Relaxed structures: I-42d CuAlTe2(110) on F-43m CdS(110)

1 cell of CuAlTe2(110) on 2 of CdS(110), with [1-1-1] along [1-1-2]; the film is strained by −2.0% and −2.6% in the plane and +1.9% along its normal. The learned potential PET-MAD placed the film on the substrate, for up to three pairs of terminations. DFT then relaxed up to 6 Å on each side of the interface, with the rest of the substrate held and the rest of the film rigid, and the same atoms of each slab alone.

The strained slab of I-42d CuAlTe2(110) alone (9 Al, 9 Cu and 18 Te atoms), relaxed in r2SCAN+rVV10:
36
Lattice="4.1451 5.862 0 -4.1451 5.862 0 0 0 32" pbc="T T F"
Te 0.122 4.273 6.888
Te 0.048 10.191 7.273
Cu 2.053 3.179 7.998
Al -1.851 3.318 8.094
Cu -0.122 5.279 9.228
Te -2.021 7.063 9.518
Al -0.076 11.515 9.5
Te 1.888 7.062 9.55
Te -0.039 4.161 11.595
Al -2.052 8.52 11.684
Cu 2.043 8.514 11.652
Te 0.03 10.072 11.707
Al -0.01 5.596 13.83
Te 2.097 7.116 13.797
Cu -0.021 11.447 13.839
Te -2.127 7.099 13.869
Te 0.024 4.185 16.038
Cu -2.094 8.517 15.995
Al 2.063 8.526 16.006
Te -0.054 10.031 15.967
Te -2.048 7.117 18.132
Cu -0.021 5.585 18.174
Te 2.018 7.099 18.204
Al -0.01 11.458 18.165
Te -0.058 4.21 20.307
Al -2.123 8.528 20.318
Cu 2.073 8.507 20.345
Te 0.012 10.021 20.388
Al 0.039 5.668 22.506
Te -2.16 7.071 22.469
Te 2.221 7.064 22.452
Cu 0.104 11.12 22.755
Al -2.309 3.313 23.916
Cu 2.07 3.2 23.978
Te -0.079 4.346 24.73
Te -0.137 10.145 25.106
